Relaxed structures from a DFT study of interstitial Al at the 90° Shockley partial in Si (Fd-3m)

They can include metastable forms and reference structures, such as a clean host or a free molecule. Learned potentials proposed many of the starting structures, and made any amorphous part.

The defect in the dipole's cell (AlSi576, charge -1), relaxed in r2SCAN:
577
Lattice="18.8602 -18.9094 0.0129 21.0645 18.9094 -0.0214 0 0 15.3992" pbc="T T T"
Si 19.639 -16.148 0.012
Si 21.826 -15.346 0.018
Si 15.059 -13.008 0.009
Si 21.737 -12.988 0.014
Si 17.282 -12.21 0.015
Si 23.921 -12.158 0.015
Si 10.538 -9.864 0.023
Si 17.257 -9.844 0.013
Si 23.9 -9.816 0.014
Si 19.483 -9.056 0.015
Si 19.516 -6.697 0.018
Si 26.132 -6.694 0.01
Si 8.26 -5.883 0.011
Si 15.068 -5.901 0.009
Si 21.743 -5.904 0.017
Si 28.345 -5.932 0.032
Si 15.168 -3.534 0.01
Si 21.849 -3.548 0.021
Si 3.686 -2.755 0.017
Si 17.441 -2.761 0.012
Si 24.077 -2.751 0.019
Si 17.733 -0.412 0.02
Si 24.305 -0.398 0.034
Si 1.1 0.4 0.024
Si 19.969 0.395 0.008
Si 20.251 2.745 0.016
Si 26.963 2.713 0.013
Si 33.98 2.694 -0.007
Si 7.337 2.792 0.002
Si 13.739 2.892 0.021
Si 22.499 3.544 0.019
Si 15.949 3.599 0.012
Si 16.015 5.933 0.011
Si 22.613 5.902 0.012
Si 29.336 5.856 0.047
Si 18.225 6.705 0.007
Si 24.857 6.683 0.016
Si 31.588 6.65 0.01
Si 24.89 9.049 0.006
Si 11.643 9.066 -0.008
Si 18.251 9.051 0.004
Si 13.852 9.817 0.022
Si 20.459 9.844 0
Si 27.126 9.833 0.016
Si 13.835 12.148 0.05
Si 20.429 12.198 -0.007
Si 27.103 12.207 0
Si 16.031 12.926 -0.016
Si 22.635 12.995 -0.008
Si 22.545 15.354 -0.013
Si 28.398 -3.591 0.052
Si 3.36 -0.395 0.078
Si 7.631 0.429 0.07
Si 29.276 3.465 0.054
Si 30.609 -2.867 0.162
Si 13.343 0.61 0.268
Si 31.071 -0.611 0.661
Si 11.131 0.617 1.26
Si 33.304 -0.601 1.609
Si 11.72 -3.427 1.809
Si 10.574 2.868 1.763
Si 16.312 -16.149 1.925
Si 18.515 -15.348 1.936
Si 18.417 -12.991 1.936
Si 25.023 -12.956 1.925
Si 13.886 -12.266 1.935
Si 20.625 -12.199 1.937
Si 13.887 -9.871 1.929
Si 20.595 -9.844 1.937
Si 27.187 -9.816 1.912
Si 16.127 -9.069 1.941
Si 29.406 -9.095 1.931
Si 9.425 -9.036 1.948
Si 22.803 -9.042 1.94
Si 29.406 -6.777 1.94
Si 16.164 -6.693 1.945
Si 22.833 -6.692 1.941
Si 9.434 -6.635 1.934
Si 18.41 -5.913 1.944
Si 25.047 -5.909 1.935
Si 11.687 -5.826 1.872
Si 25.134 -3.557 1.943
Si 4.839 -3.532 1.946
Si 33.745 -2.888 1.902
Si 20.763 -2.755 1.946
Si 14.056 -2.705 1.913
Si 27.552 -0.422 1.929
Si 23.225 0.405 1.943
Si 37.723 0.402 1.89
Si 16.961 2.747 1.941
Si 23.589 2.749 1.947
Si 4.075 2.763 1.932
Si 32.707 3.368 1.921
Si 19.185 3.543 1.942
Si 6.226 3.61 1.906
Si 12.708 3.729 1.925
Si 32.707 5.789 1.918
Si 19.295 5.897 1.934
Si 25.971 5.887 1.943
Si 12.732 6.036 1.933
Si 14.95 6.73 1.936
Si 21.518 6.696 1.935
Si 8.34 6.771 1.866
Si 28.256 9.047 1.949
Si 14.957 9.057 1.942
Si 21.556 9.055 1.928
Si 17.157 9.838 1.928
Si 23.78 9.849 1.928
Si 17.126 12.179 1.921
Si 23.759 12.213 1.921
Si 19.315 12.985 1.915
Si 25.982 13.012 1.926
Si 19.221 15.336 1.902
Si 21.404 16.143 1.907
Si 21.092 18.503 1.912
Si 31.605 -6.027 2.017
Si 18.514 -3.549 1.95
Si 27.347 -2.782 1.968
Si 7.062 -2.704 1.957
Si 14.524 -0.376 2.013
Si 20.984 -0.399 1.958
Si 4.487 0.417 1.998
Si 16.74 0.394 1.968
Si 30.349 2.625 2.014
Si 25.878 3.516 1.952
Si 28.232 6.656 1.975
Si 31.584 -3.706 2.08
Si 6.798 -0.337 2.107
Si 29.767 0.31 2.336
Si 11.235 -0.343 3.467
Si 34.263 0.331 3.619
Si 9.466 3.686 3.699
Si 26.088 -9.068 3.845
Si 12.773 -9.039 3.848
Si 12.79 -6.638 3.827
Si 10.662 -2.65 3.757
Si 36.576 -0.418 3.751
Si 1.108 0.406 3.834
Si 26.492 0.367 3.834
Si 33.977 2.695 3.813
Si 13.68 2.781 3.833
Si 36.202 3.524 3.825
Si 9.448 6.01 3.768
Si 18.241 9.031 3.849
Si 20.419 12.192 3.841
Si 27.146 12.263 3.85
Si 16.025 12.954 3.848
Si 22.624 12.987 3.842
Si 22.527 15.343 3.832
Si 18.114 16.144 3.82
Si 19.642 -16.146 3.861
Si 21.828 -15.342 3.867
Si 15.058 -13.018 3.855
Si 21.731 -12.992 3.863
Si 17.282 -12.219 3.86
Si 23.923 -12.193 3.86
Si 10.543 -9.877 3.864
Si 17.259 -9.854 3.861
Si 23.888 -9.85 3.861
Si 19.484 -9.064 3.862
Si 19.519 -6.704 3.864
Si 26.092 -6.741 3.858
Si 28.308 -6.038 3.859
Si 15.052 -5.876 3.869
Si 21.743 -5.907 3.865
Si 8.324 -5.801 3.867
Si 28.323 -3.73 3.871
Si 21.845 -3.551 3.866
Si 34.821 -3.61 3.852
Si 15.124 -3.499 3.876
Si 8.314 -3.387 3.855
Si 3.661 -2.762 3.859
Si 24.07 -2.759 3.866
Si 17.415 -2.749 3.878
Si 3.34 -0.402 3.863
Si 17.691 -0.398 3.942
Si 24.271 -0.403 3.862
Si 13.43 0.423 3.908
Si 19.946 0.397 3.906
Si 20.253 2.747 3.87
Si 26.969 2.699 3.894
Si 7.294 2.895 3.858
Si 15.899 3.543 3.861
Si 22.5 3.548 3.867
Si 29.346 5.821 3.913
Si 15.994 5.892 3.858
Si 22.618 5.91 3.86
Si 31.602 6.627 3.855
Si 18.207 6.681 3.857
Si 24.863 6.698 3.86
Si 11.641 6.772 3.856
Si 11.64 9.09 3.862
Si 24.906 9.071 3.853
Si 13.862 9.801 3.875
Si 20.447 9.836 3.851
Si 27.144 9.875 3.862
Si 13.853 12.121 3.9
Si 30.46 -2.873 4.006
Si 29.312 3.419 3.968
Si 7.711 0.606 4.121
Si 29.875 -0.626 4.532
Si 9.91 0.609 5.127
Si 27.679 -0.613 5.577
Si 10.443 2.854 5.631
Si 11.711 -3.438 5.743
Si 33.442 -0.432 5.652
Si 37.699 0.39 5.68
Si 8.354 6.75 5.718
Si 19.226 15.343 5.747
Si 21.109 18.51 5.728
Si 16.295 -16.161 5.777
Si 18.503 -15.36 5.786
Si 18.408 -13.001 5.789
Si 25.021 -12.942 5.799
Si 13.937 -12.214 5.784
Si 20.617 -12.21 5.79
Si 20.585 -9.854 5.79
Si 13.912 -9.837 5.772
Si 27.194 -9.826 5.765
Si 9.429 -9.052 5.792
Si 16.147 -9.053 5.785
Si 22.793 -9.06 5.786
Si 29.4 -9.065 5.796
Si 16.179 -6.686 5.783
Si 22.816 -6.714 5.791
Si 29.4 -6.744 5.804
Si 9.434 -6.649 5.788
Si 31.61 -6.015 5.825
Si 18.424 -5.91 5.789
Si 25.027 -5.943 5.786
Si 11.681 -5.836 5.767
Si 18.53 -3.551 5.79
Si 25.086 -3.608 5.795
Si 4.823 -3.544 5.776
Si 27.296 -2.9 5.783
Si 20.778 -2.754 5.794
Si 33.71 -2.798 5.755
Si 7.032 -2.706 5.769
Si 14.017 -2.699 5.826
Si 21.04 -0.403 5.807
Si 4.33 0.412 5.811
Si 23.27 0.406 5.798
Si 16.944 2.744 5.795
Si 4.077 2.775 5.78
Si 23.585 2.754 5.794
Si 19.177 3.535 5.791
Si 25.86 3.531 5.794
Si 32.854 3.498 5.78
Si 6.233 3.633 5.801
Si 12.655 3.584 5.76
Si 12.7 5.929 5.768
Si 19.29 5.893 5.783
Si 25.965 5.898 5.788
Si 32.78 5.873 5.775
Si 14.919 6.676 5.782
Si 21.516 6.689 5.784
Si 28.224 6.668 5.808
Si 14.947 9.009 5.787
Si 21.554 9.048 5.774
Si 28.254 9.053 5.787
Si 17.148 9.811 5.771
Si 23.777 9.841 5.776
Si 17.128 12.155 5.758
Si 23.753 12.204 5.765
Si 19.313 12.985 5.761
Si 25.972 13.004 5.769
Si 21.412 16.148 5.755
Si 31.586 -3.693 5.863
Si 6.535 -0.372 5.877
Si 16.575 0.403 5.868
Si 30.626 2.678 5.874
Si 14.256 -0.337 5.959
Si 31.263 0.37 6.09
Si 9.814 -0.372 7.311
Si 10.41 -2.681 7.599
Si 36.737 -0.416 7.64
Si 26.718 0.338 7.572
Si 34.522 0.355 7.563
Si 9.461 3.677 7.591
Si 9.438 6 7.646
Si 19.639 -16.148 7.713
Si 21.827 -15.346 7.717
Si 15.067 -13.005 7.715
Si 21.736 -12.989 7.715
Si 17.288 -12.207 7.717
Si 23.921 -12.158 7.716
Si 10.549 -9.873 7.719
Si 17.26 -9.841 7.716
Si 23.899 -9.817 7.714
Si 12.784 -9.058 7.701
Si 19.486 -9.055 7.716
Si 26.106 -9.034 7.692
Si 12.815 -6.672 7.678
Si 19.52 -6.694 7.719
Si 26.131 -6.695 7.71
Si 8.261 -5.883 7.71
Si 15.071 -5.9 7.711
Si 21.747 -5.902 7.719
Si 28.346 -5.932 7.728
Si 28.396 -3.588 7.736
Si 34.825 -3.636 7.654
Si 8.188 -3.509 7.698
Si 15.17 -3.533 7.712
Si 21.853 -3.543 7.724
Si 3.687 -2.753 7.713
Si 17.445 -2.76 7.718
Si 24.086 -2.752 7.719
Si 17.74 -0.41 7.731
Si 24.416 -0.405 7.661
Si 1.108 0.402 7.704
Si 19.982 0.393 7.725
Si 20.253 2.744 7.717
Si 27.008 2.697 7.678
Si 34.012 2.691 7.707
Si 7.336 2.793 7.702
Si 13.737 2.892 7.723
Si 29.324 3.433 7.737
Si 22.5 3.542 7.719
Si 36.221 3.537 7.699
Si 15.946 3.6 7.716
Si 29.356 5.831 7.716
Si 16.013 5.933 7.714
Si 22.613 5.902 7.711
Si 31.609 6.633 7.704
Si 11.641 6.743 7.688
Si 18.223 6.705 7.706
Si 24.856 6.683 7.713
Si 18.251 9.049 7.699
Si 24.89 9.05 7.704
Si 11.64 9.067 7.697
Si 13.86 9.791 7.707
Si 20.457 9.845 7.697
Si 27.124 9.839 7.709
Si 13.849 12.113 7.717
Si 20.43 12.199 7.685
Si 27.102 12.212 7.697
Si 16.03 12.935 7.672
Si 22.635 12.997 7.69
Si 22.546 15.354 7.681
Si 18.121 16.129 7.669
Si 30.619 -2.87 7.822
Si 3.365 -0.393 7.767
Si 7.63 0.43 7.769
Si 13.339 0.611 7.971
Si 31.168 -0.611 8.238
Si 11.128 0.617 8.961
Si 33.355 -0.608 9.341
Si 11.72 -3.426 9.509
Si 10.572 2.868 9.464
Si 16.317 -16.151 9.643
Si 18.517 -15.348 9.64
Si 18.419 -12.99 9.641
Si 25.021 -12.956 9.627
Si 13.897 -12.26 9.642
Si 20.626 -12.197 9.639
Si 13.894 -9.868 9.633
Si 20.598 -9.841 9.638
Si 27.184 -9.816 9.614
Si 16.133 -9.064 9.644
Si 29.399 -9.086 9.635
Si 9.43 -9.043 9.644
Si 22.806 -9.038 9.641
Si 29.397 -6.764 9.647
Si 16.17 -6.688 9.647
Si 22.839 -6.688 9.642
Si 9.436 -6.638 9.63
Si 18.418 -5.907 9.647
Si 25.054 -5.903 9.637
Si 11.687 -5.826 9.571
Si 25.15 -3.552 9.645
Si 4.837 -3.531 9.645
Si 33.774 -2.902 9.598
Si 14.056 -2.704 9.614
Si 21.064 -0.4 9.646
Si 27.573 -0.43 9.597
Si 23.346 0.389 9.619
Si 37.766 0.407 9.564
Si 23.613 2.743 9.632
Si 4.073 2.763 9.633
Si 16.961 2.75 9.644
Si 32.725 3.367 9.629
Si 19.186 3.544 9.642
Si 25.898 3.499 9.624
Si 6.224 3.611 9.607
Si 12.706 3.729 9.627
Si 32.726 5.785 9.626
Si 19.295 5.898 9.633
Si 25.982 5.876 9.626
Si 12.731 6.037 9.635
Si 14.948 6.733 9.638
Si 21.518 6.697 9.634
Si 28.24 6.653 9.645
Si 8.338 6.771 9.567
Si 28.26 9.044 9.629
Si 14.956 9.059 9.643
Si 21.556 9.056 9.626
Si 17.158 9.835 9.621
Si 23.78 9.848 9.627
Si 17.13 12.174 9.606
Si 23.758 12.213 9.62
Si 19.321 12.976 9.609
Si 25.981 13.012 9.624
Si 19.232 15.323 9.589
Si 21.411 16.142 9.601
Si 21.121 18.504 9.595
Si 31.62 -6.088 9.672
Si 31.638 -3.789 9.694
Si 18.526 -3.544 9.654
Si 20.78 -2.751 9.651
Si 27.367 -2.781 9.662
Si 7.06 -2.704 9.655
Si 14.523 -0.376 9.715
Si 4.484 0.417 9.696
Si 16.739 0.397 9.671
Si 30.374 2.645 9.716
Si 6.795 -0.337 9.805
Si 29.759 0.338 9.781
Si 11.231 -0.343 11.167
Si 34.437 0.3 11.3
Si 36.696 -0.446 11.442
Si 9.464 3.687 11.399
Si 26.095 -9.051 11.547
Si 12.774 -9.034 11.548
Si 12.793 -6.635 11.527
Si 34.855 -3.642 11.536
Si 10.659 -2.65 11.456
Si 1.11 0.406 11.536
Si 33.925 2.634 11.545
Si 13.68 2.781 11.532
Si 36.171 3.517 11.53
Si 9.448 6.011 11.468
Si 18.239 9.033 11.548
Si 24.908 9.063 11.547
Si 20.419 12.19 11.541
Si 27.146 12.255 11.545
Si 16.038 12.932 11.538
Si 22.624 12.986 11.542
Si 22.525 15.342 11.533
Si 18.149 16.116 11.518
Si 19.644 -16.145 11.564
Si 21.83 -15.339 11.569
Si 15.059 -13.022 11.562
Si 21.734 -12.987 11.564
Si 17.28 -12.215 11.563
Si 23.926 -12.186 11.561
Si 10.547 -9.875 11.564
Si 17.264 -9.85 11.563
Si 23.896 -9.84 11.562
Si 19.489 -9.057 11.563
Si 19.53 -6.697 11.565
Si 26.108 -6.719 11.563
Si 28.315 -5.98 11.571
Si 15.054 -5.873 11.568
Si 21.755 -5.896 11.567
Si 8.323 -5.804 11.564
Si 28.369 -3.656 11.587
Si 15.127 -3.497 11.575
Si 21.871 -3.541 11.571
Si 8.312 -3.389 11.554
Si 30.586 -3.003 11.62
Si 3.66 -2.764 11.56
Si 17.42 -2.747 11.575
Si 24.104 -2.744 11.574
Si 3.34 -0.403 11.565
Si 17.714 -0.397 11.63
Si 24.373 -0.392 11.578
Si 13.426 0.423 11.606
Si 19.981 0.395 11.585
Si 26.625 0.381 11.581
Si 20.265 2.746 11.563
Si 26.973 2.725 11.583
Si 7.292 2.895 11.558
Si 15.897 3.549 11.563
Si 22.514 3.541 11.556
Si 29.279 3.48 11.631
Si 15.991 5.9 11.562
Si 22.625 5.904 11.554
Si 29.344 5.857 11.59
Si 31.608 6.632 11.557
Si 18.207 6.684 11.556
Si 24.871 6.687 11.55
Si 11.64 6.775 11.556
Si 11.639 9.095 11.562
Si 13.861 9.81 11.577
Si 20.447 9.835 11.551
Si 27.148 9.864 11.554
Si 13.852 12.131 11.598
Si 30.486 -0.723 11.691
Si 7.706 0.605 11.822
Si 31.98 0.802 12.366
Si 9.907 0.609 12.827
Si 33.59 -0.523 13.347
Si 10.442 2.853 13.331
Si 11.71 -3.438 13.441
Si 33.757 -2.859 13.446
Si 37.723 0.394 13.399
Si 8.355 6.754 13.418
Si 21.121 18.512 13.442
Si 16.29 -16.158 13.468
Si 18.499 -15.359 13.487
Si 18.411 -12.998 13.488
Si 25.022 -12.94 13.499
Si 13.92 -12.22 13.482
Si 20.62 -12.203 13.49
Si 13.907 -9.843 13.47
Si 20.593 -9.845 13.49
Si 27.196 -9.822 13.465
Si 9.426 -9.05 13.489
Si 16.143 -9.055 13.483
Si 29.4 -9.056 13.494
Si 22.803 -9.043 13.486
Si 16.179 -6.687 13.482
Si 22.837 -6.692 13.492
Si 29.402 -6.731 13.504
Si 9.433 -6.649 13.486
Si 31.613 -6.003 13.537
Si 18.424 -5.909 13.487
Si 25.051 -5.901 13.49
Si 11.68 -5.835 13.465
Si 18.533 -3.551 13.487
Si 25.155 -3.554 13.501
Si 4.821 -3.549 13.477
Si 20.783 -2.752 13.49
Si 27.373 -2.782 13.514
Si 7.03 -2.708 13.47
Si 14.017 -2.699 13.523
Si 21.054 -0.401 13.497
Si 27.679 -0.449 13.522
Si 4.324 0.41 13.516
Si 23.287 0.404 13.491
Si 16.949 2.744 13.49
Si 30.483 2.692 13.531
Si 4.078 2.775 13.481
Si 23.587 2.754 13.492
Si 19.183 3.536 13.484
Si 25.858 3.534 13.496
Si 32.773 3.477 13.481
Si 6.233 3.634 13.501
Si 12.655 3.584 13.458
Si 12.701 5.929 13.465
Si 19.293 5.894 13.481
Si 25.966 5.899 13.487
Si 32.758 5.869 13.494
Si 14.915 6.689 13.486
Si 21.52 6.687 13.479
Si 28.224 6.668 13.51
Si 14.94 9.027 13.497
Si 21.556 9.046 13.474
Si 28.252 9.051 13.487
Si 17.148 9.809 13.474
Si 23.78 9.836 13.473
Si 17.129 12.15 13.463
Si 23.753 12.2 13.465
Si 19.315 12.977 13.467
Si 25.973 12.996 13.468
Si 19.232 15.331 13.459
Si 21.414 16.146 13.46
Si 31.608 -3.681 13.593
Si 6.53 -0.373 13.58
Si 16.581 0.403 13.554
Si 14.259 -0.337 13.652
Al 29.998 0.274 13.987
Si 9.814 -0.373 15.011
Si 10.41 -2.682 15.298
Si 36.726 -0.413 15.346
Si 34.513 0.371 15.276
Si 9.462 3.678 15.29
Si 9.44 6.001 15.344
Si 12.778 -9.058 15.398
Si 26.106 -9.033 15.39
Si 12.813 -6.672 15.377
Si 34.828 -3.651 15.376
Si 8.187 -3.51 15.398
Si 26.547 0.371 15.386
Si 36.2 3.535 15.385
Si 11.644 6.743 15.385
Si 18.117 16.131 15.376
